Relaxed structures: P63/mmc Tm(10-10) on Pa-3 PtP2(100)

5 cells of Tm(10-10) on 3 of PtP2(100), with [0001] along [010]; the film is strained by +4.0% and −3.4% in the plane and −0.3% along its normal. The learned potential PET-MAD placed the film on the substrate, for up to three pairs of terminations. DFT then relaxed up to 6 Å on each side of the interface, with the rest of the substrate held and the rest of the film rigid, and the same atoms of each slab alone.

The interface (P96Pt48Tm40), relaxed in r2SCAN+rVV10:
184
Lattice="5.7128 0 0 0 17.1385 0 0 0 48" pbc="T T F"
P 5.02 0.727 7.332
P 3.548 3.588 7.337
P 5.02 6.44 7.332
P 3.548 9.301 7.337
P 5.02 12.153 7.332
P 3.548 15.014 7.337
Pt 2.9 0.003 8.015
Pt 5.668 2.86 8.013
Pt 2.9 5.716 8.015
Pt 5.668 8.573 8.013
Pt 2.9 11.429 8.015
Pt 5.668 14.285 8.013
P 2.221 2.241 8.435
P 0.633 5.098 8.437
P 2.221 7.954 8.435
P 0.633 10.811 8.437
P 2.221 13.667 8.435
P 0.633 16.524 8.437
P 5.078 2.217 10.158
P 3.492 5.073 10.161
P 5.078 7.93 10.158
P 3.492 10.786 10.161
P 5.078 13.643 10.158
P 3.492 16.499 10.161
Pt 2.852 2.851 10.77
Pt 0.004 5.709 10.771
Pt 2.852 8.563 10.77
Pt 0.004 11.422 10.771
Pt 2.852 14.276 10.77
Pt 0.004 17.134 10.771
P 2.219 0.636 11.378
P 0.638 3.492 11.377
P 2.219 6.349 11.378
P 0.638 9.205 11.377
P 2.219 12.062 11.378
P 0.638 14.918 11.377
P 5.085 0.628 12.983
P 3.484 3.484 12.983
P 5.085 6.341 12.983
P 3.484 9.197 12.983
P 5.085 12.054 12.983
P 3.484 14.91 12.983
Pt 2.856 0 13.611
Pt 0 2.856 13.611
Pt 2.856 5.713 13.611
Pt 0 8.569 13.611
Pt 2.856 11.426 13.611
Pt 0 14.282 13.611
P 2.228 2.228 14.238
P 0.628 5.085 14.238
P 2.228 7.941 14.238
P 0.628 10.798 14.238
P 2.228 13.654 14.238
P 0.628 16.511 14.238
P 5.085 2.228 15.839
P 3.484 5.085 15.839
P 5.085 7.941 15.839
P 3.484 10.798 15.839
P 5.085 13.654 15.839
P 3.484 16.511 15.839
Pt 0 0 16.467
Pt 2.856 2.856 16.467
Pt 0 5.713 16.467
Pt 2.856 8.569 16.467
Pt 0 11.426 16.467
Pt 2.856 14.282 16.467
P 2.228 0.628 17.095
P 0.628 3.484 17.095
P 2.228 6.341 17.095
P 0.628 9.197 17.095
P 2.228 12.054 17.095
P 0.628 14.91 17.095
P 5.085 0.628 18.695
P 3.484 3.484 18.695
P 5.085 6.341 18.695
P 3.484 9.197 18.695
P 5.085 12.054 18.695
P 3.484 14.91 18.695
Pt 2.856 0 19.323
Pt 0 2.856 19.323
Pt 2.856 5.713 19.323
Pt 0 8.569 19.323
Pt 2.856 11.426 19.323
Pt 0 14.282 19.323
P 2.228 2.228 19.951
P 0.628 5.085 19.951
P 2.228 7.941 19.951
P 0.628 10.798 19.951
P 2.228 13.654 19.951
P 0.628 16.511 19.951
P 5.085 2.228 21.552
P 3.484 5.085 21.552
P 5.085 7.941 21.552
P 3.484 10.798 21.552
P 5.085 13.654 21.552
P 3.484 16.511 21.552
Pt 0 0 22.18
Pt 2.856 2.856 22.18
Pt 0 5.713 22.18
Pt 2.856 8.569 22.18
Pt 0 11.426 22.18
Pt 2.856 14.282 22.18
P 2.228 0.628 22.808
P 0.628 3.484 22.808
P 2.228 6.341 22.808
P 0.628 9.197 22.808
P 2.228 12.054 22.808
P 0.628 14.91 22.808
P 5.091 0.643 24.394
P 3.482 3.5 24.409
P 5.088 6.348 24.421
P 3.477 9.201 24.418
P 5.092 12.053 24.41
P 3.475 14.914 24.397
Pt 2.865 0.008 24.996
Pt 5.708 2.87 25.024
Pt 2.859 5.725 25.045
Pt 5.706 8.578 25.045
Pt 2.862 11.435 25.03
Pt 5.703 14.288 25.007
P 2.22 2.226 25.617
P 2.213 13.661 25.647
P 0.643 16.507 25.603
P 0.632 5.086 25.66
P 2.22 7.948 25.676
P 0.636 10.806 25.674
P 5.088 2.266 27.336
P 3.481 10.861 27.318
P 5.079 13.713 27.289
P 3.489 16.554 27.269
P 3.473 5.128 27.38
P 5.09 7.995 27.356
Pt 0.035 0.061 27.854
Pt 2.83 2.869 27.891
Pt 2.832 14.375 27.915
Pt 0.008 5.712 27.96
Pt 2.847 8.61 27.973
Pt 0.007 11.506 27.961
P 2.186 0.669 28.488
P 0.607 14.992 28.531
P 0.738 3.537 28.555
P 2.126 6.44 28.599
P 0.671 9.302 28.601
P 2.231 12.158 28.566
Tm 4.311 3.522 30.106
Tm 4.306 6.918 30.073
Tm 4.206 10.198 30.072
Tm 4.362 13.47 30.086
Tm 4.204 16.89 30.089
Tm 1.384 1.69 30.885
Tm 1.417 5.085 31.004
Tm 1.487 8.436 31.109
Tm 1.36 11.853 31.139
Tm 1.447 15.345 31.065
Tm 4.271 1.633 33.024
Tm 4.259 5.1 33.075
Tm 4.311 8.508 33.121
Tm 4.247 11.898 33.147
Tm 4.308 15.309 33.109
Tm 1.402 3.344 34.065
Tm 1.428 6.758 34.133
Tm 1.419 13.641 34.114
Tm 1.439 17.077 34.068
Tm 1.428 10.188 34.154
Tm 4.28 3.346 36.126
Tm 4.28 6.773 36.126
Tm 4.28 10.201 36.126
Tm 4.28 13.629 36.126
Tm 4.28 17.056 36.126
Tm 1.426 1.635 37.245
Tm 1.426 5.063 37.245
Tm 1.426 8.491 37.245
Tm 1.426 11.918 37.245
Tm 1.426 15.346 37.245
Tm 4.278 1.629 39.227
Tm 4.278 5.057 39.227
Tm 4.278 8.485 39.227
Tm 4.278 11.912 39.227
Tm 4.278 15.34 39.227
Tm 1.419 3.345 40.374
Tm 1.419 6.773 40.374
Tm 1.419 10.2 40.374
Tm 1.419 13.628 40.374
Tm 1.419 17.056 40.374

The strained slab of P63/mmc Tm(10-10) alone (Tm40), relaxed in r2SCAN+rVV10:
40
Lattice="5.7128 0 0 0 17.1385 0 0 0 24" pbc="T T F"
Tm 4.281 3.366 7.014
Tm 4.28 6.794 7.014
Tm 4.279 10.222 7.014
Tm 4.28 13.649 7.014
Tm 4.28 17.077 7.013
Tm 1.424 1.652 8.101
Tm 1.425 5.079 8.101
Tm 1.423 8.507 8.101
Tm 1.424 11.935 8.102
Tm 1.424 15.363 8.101
Tm 4.281 1.653 9.939
Tm 4.282 5.081 9.939
Tm 4.279 8.509 9.939
Tm 4.281 11.937 9.939
Tm 4.281 15.364 9.939
Tm 1.426 3.366 11.072
Tm 1.425 6.794 11.073
Tm 1.425 10.222 11.073
Tm 1.425 13.65 11.073
Tm 1.425 17.078 11.072
Tm 4.284 3.365 13.072
Tm 4.284 6.793 13.072
Tm 4.284 10.22 13.072
Tm 4.284 13.648 13.072
Tm 4.284 17.076 13.072
Tm 1.43 1.655 14.191
Tm 1.43 5.082 14.191
Tm 1.43 8.51 14.191
Tm 1.43 11.938 14.191
Tm 1.43 15.366 14.191
Tm 4.282 1.649 16.174
Tm 4.282 5.077 16.174
Tm 4.282 8.504 16.174
Tm 4.282 11.932 16.174
Tm 4.282 15.36 16.174
Tm 1.423 3.364 17.321
Tm 1.423 6.792 17.321
Tm 1.423 10.22 17.321
Tm 1.423 13.648 17.321
Tm 1.423 17.075 17.321
